Relaxed structures: Ti6NO2

Films of Ti6NO2 with (11-20) faces were cut to different thicknesses. Each has the bulk's composition, and bare surfaces. Indices refer to the conventional cell of the ordered crystal (P-31m). The in-plane lattice was held at the bulk's, and all atoms relaxed.

Ti6NO2 (P-31m), relaxed in r2SCAN+D3(BJ):
{"group": "P-31m", "cell": {"a": 5.112, "c": 4.743}, "sites": [["N", "1b", 0, 0, 0.5], ["O", "2c", "1/3", "2/3", 0], ["Ti", "6k", 0, 0.3315, 0.2564]]}

The (11-20) surface of Ti6NO2 (P-31m), 5.1 Å film, relaxed in r2SCAN:
18
Lattice="8.8986 0 0 0 4.7668 0 0 0 17.272" pbc="T T F"
Ti 2.931 3.59 6.728
Ti 5.968 3.59 6.728
Ti 0 3.396 6.853
N 4.449 2.412 7.139
O 1.453 4.704 7.358
O 7.446 4.704 7.358
Ti 2.973 1.269 8.036
Ti 5.926 1.269 8.036
Ti 0 1.109 8.259
Ti 4.449 3.658 9.014
Ti 1.477 3.497 9.236
Ti 7.422 3.497 9.236
O 2.997 0.062 9.914
O 5.902 0.062 9.914
N 0 2.355 10.133
Ti 4.449 1.371 10.419
Ti 1.519 1.177 10.544
Ti 7.38 1.177 10.544

The (11-20) surface of Ti6NO2 (P-31m), 5.1 Å film, relaxed in PBEsol:
18
Lattice="8.8374 0 0 0 4.7292 0 0 0 17.272" pbc="T T F"
Ti 0 3.528 6.776
Ti 2.973 3.522 6.771
Ti 5.864 3.522 6.771
N 4.419 2.304 7.257
O 1.494 4.726 7.287
O 7.344 4.726 7.287
Ti 0 1.179 8.144
Ti 2.965 1.195 8.145
Ti 5.873 1.195 8.145
Ti 1.454 3.535 9.127
Ti 7.383 3.535 9.127
Ti 4.419 3.55 9.128
O 2.925 0.004 9.985
O 5.912 0.004 9.985
N 0 2.426 10.015
Ti 1.445 1.207 10.501
Ti 4.419 1.201 10.496
Ti 7.392 1.207 10.501

The (11-20) surface of Ti6NO2 (P-31m), 5.1 Å film, relaxed in r2SCAN+D3(BJ):
18
Lattice="8.8541 0 0 0 4.7429 0 0 0 17.272" pbc="T T F"
Ti 2.912 3.569 6.717
Ti 5.942 3.569 6.717
Ti 0 3.366 6.841
N 4.427 2.392 7.137
O 1.443 4.685 7.356
O 7.411 4.685 7.356
Ti 2.954 1.26 8.047
Ti 5.9 1.26 8.047
Ti 0 1.105 8.264
Ti 4.427 3.637 9.008
Ti 1.473 3.483 9.225
Ti 7.381 3.483 9.225
O 2.984 0.058 9.916
O 5.87 0.058 9.916
N 0 2.35 10.135
Ti 4.427 1.376 10.431
Ti 1.515 1.174 10.555
Ti 7.339 1.174 10.555

The (11-20) surface of Ti6NO2 (P-31m), 7.7 Å film, relaxed in r2SCAN:
27
Lattice="8.8986 0 0 0 4.7668 0 0 0 19.8231" pbc="T T F"
Ti 3.005 3.515 6.728
Ti 5.893 3.515 6.728
Ti 0 3.62 6.713
N 4.449 2.266 7.196
O 1.544 4.763 7.254
O 7.354 4.763 7.254
Ti 0 1.244 8.141
Ti 2.99 1.184 8.205
Ti 5.908 1.184 8.205
Ti 4.449 3.514 9.045
Ti 1.453 3.563 9.079
Ti 7.446 3.563 9.079
O 2.997 0 9.912
O 5.902 0 9.912
N 0 2.383 9.912
Ti 1.453 1.203 10.744
Ti 7.446 1.203 10.744
Ti 4.449 1.253 10.778
Ti 2.99 3.582 11.618
Ti 5.908 3.582 11.618
Ti 0 3.523 11.683
O 1.544 0.004 12.569
O 7.354 0.004 12.569
N 4.449 2.5 12.627
Ti 0 1.147 13.11
Ti 3.005 1.252 13.095
Ti 5.893 1.252 13.095

The (11-20) surface of Ti6NO2 (P-31m), 7.7 Å film, relaxed in PBEsol:
27
Lattice="8.8374 0 0 0 4.7292 0 0 0 19.8231" pbc="T T F"
Ti 0 3.594 6.742
Ti 2.987 3.495 6.753
Ti 5.85 3.495 6.753
N 4.419 2.243 7.233
O 1.52 0.011 7.275
O 7.318 0.011 7.275
Ti 0 1.224 8.162
Ti 2.964 1.166 8.203
Ti 5.873 1.166 8.203
Ti 1.449 3.54 9.087
Ti 4.419 3.491 9.056
Ti 7.388 3.54 9.087
O 2.974 0 9.912
O 5.864 0 9.912
N 0 2.365 9.912
Ti 1.449 1.19 10.736
Ti 7.388 1.19 10.736
Ti 4.419 1.238 10.767
Ti 2.964 3.564 11.62
Ti 5.873 3.564 11.62
Ti 0 3.506 11.661
O 1.52 4.718 12.548
O 7.318 4.718 12.548
N 4.419 2.486 12.59
Ti 0 1.136 13.081
Ti 2.987 1.234 13.071
Ti 5.85 1.234 13.071

The (11-20) surface of Ti6NO2 (P-31m), 7.7 Å film, relaxed in r2SCAN+D3(BJ):
27
Lattice="8.8541 0 0 0 4.7429 0 0 0 19.8231" pbc="T T F"
Ti 2.988 3.502 6.721
Ti 5.866 3.502 6.721
Ti 0 3.59 6.71
N 4.427 2.253 7.195
O 1.534 0.003 7.258
O 7.32 0.003 7.258
Ti 0 1.238 8.142
Ti 2.971 1.184 8.213
Ti 5.883 1.184 8.213
Ti 4.427 3.496 9.043
Ti 1.446 3.548 9.078
Ti 7.408 3.548 9.078
O 2.982 0 9.912
O 5.872 0 9.912
N 0 2.371 9.912
Ti 1.446 1.195 10.745
Ti 7.408 1.195 10.745
Ti 4.427 1.247 10.78
Ti 2.971 3.559 11.61
Ti 5.883 3.559 11.61
Ti 0 3.505 11.681
N 4.427 2.49 12.628
O 1.534 4.74 12.565
O 7.32 4.74 12.565
Ti 0 1.153 13.113
Ti 2.988 1.241 13.102
Ti 5.866 1.241 13.102

The (11-20) surface of Ti6NO2 (P-31m), 10.2 Å film, relaxed in r2SCAN:
36
Lattice="8.8986 0 0 0 4.7668 0 0 0 22.3742" pbc="T T F"
Ti 3.018 3.519 6.727
Ti 5.881 3.519 6.727
Ti 0 3.639 6.704
O 1.547 0.005 7.231
O 7.352 0.005 7.231
N 4.449 2.261 7.2
Ti 0 1.227 8.153
Ti 2.991 1.183 8.201
Ti 5.908 1.183 8.201
Ti 4.449 3.529 9.059
Ti 1.466 3.557 9.052
Ti 7.433 3.557 9.052
N 0 2.359 9.867
O 2.985 4.76 9.921
O 5.913 4.76 9.921
Ti 1.475 1.22 10.738
Ti 7.424 1.22 10.738
Ti 4.449 1.25 10.778
Ti 0 3.517 11.596
Ti 2.974 3.547 11.636
Ti 5.924 3.547 11.636
O 1.464 0.006 12.454
O 7.434 0.006 12.454
N 4.449 2.408 12.507
Ti 0 1.237 13.315
Ti 2.983 1.21 13.322
Ti 5.915 1.21 13.322
Ti 4.449 3.54 14.221
Ti 1.459 3.584 14.174
Ti 7.44 3.584 14.174
O 2.902 4.762 15.143
O 5.996 4.762 15.143
N 0 2.506 15.174
Ti 1.431 1.248 15.647
Ti 7.467 1.248 15.647
Ti 4.449 1.128 15.67

The (11-20) surface of Ti6NO2 (P-31m), 10.2 Å film, relaxed in PBEsol:
36
Lattice="8.8374 0 0 0 4.7292 0 0 0 22.3742" pbc="T T F"
Ti 0 3.603 6.74
Ti 2.998 3.5 6.762
Ti 5.839 3.5 6.762
N 4.419 2.241 7.246
O 1.523 0.018 7.264
O 7.315 0.018 7.264
Ti 0 1.207 8.176
Ti 2.966 1.167 8.212
Ti 5.872 1.167 8.212
Ti 1.461 3.532 9.071
Ti 4.419 3.505 9.077
Ti 7.377 3.532 9.071
N 0 2.339 9.884
O 2.962 4.724 9.928
O 5.875 4.724 9.928
Ti 1.466 1.199 10.74
Ti 7.371 1.199 10.74
Ti 4.419 1.228 10.784
Ti 0 3.501 11.59
Ti 2.953 3.53 11.634
Ti 5.885 3.53 11.634
O 1.456 0.006 12.447
O 7.381 0.006 12.447
N 4.419 2.39 12.49
Ti 0 1.224 13.297
Ti 2.958 1.198 13.304
Ti 5.879 1.198 13.304
Ti 4.419 3.522 14.198
Ti 1.453 3.562 14.163
Ti 7.385 3.562 14.163
N 0 2.488 15.129
O 2.896 4.712 15.111
O 5.941 4.712 15.111
Ti 4.419 1.126 15.634
Ti 1.421 1.229 15.612
Ti 7.417 1.229 15.612

The (11-20) surface of Ti6NO2 (P-31m), 10.2 Å film, relaxed in r2SCAN+D3(BJ):
36
Lattice="8.8541 0 0 0 4.7429 0 0 0 22.3742" pbc="T T F"
Ti 3 3.503 6.725
Ti 5.854 3.503 6.725
Ti 0 3.605 6.709
O 1.538 0.008 7.241
O 7.317 0.008 7.241
N 4.427 2.245 7.203
Ti 0 1.218 8.162
Ti 2.972 1.181 8.213
Ti 5.882 1.181 8.213
Ti 1.46 3.54 9.059
Ti 4.427 3.507 9.062
Ti 7.394 3.54 9.059
N 0 2.348 9.874
O 2.971 4.736 9.922
O 5.883 4.736 9.922
Ti 1.468 1.212 10.741
Ti 7.386 1.212 10.741
Ti 4.427 1.243 10.778
Ti 0 3.5 11.596
Ti 2.959 3.531 11.633
Ti 5.895 3.531 11.633
O 1.456 0.007 12.452
O 7.398 0.007 12.452
N 4.427 2.395 12.501
Ti 0 1.236 13.312
Ti 2.967 1.203 13.315
Ti 5.887 1.203 13.315
Ti 4.427 3.525 14.212
Ti 1.455 3.562 14.162
Ti 7.399 3.562 14.162
O 2.889 4.735 15.134
O 5.965 4.735 15.134
N 0 2.498 15.171
Ti 1.427 1.24 15.649
Ti 7.427 1.24 15.649
Ti 4.427 1.138 15.666
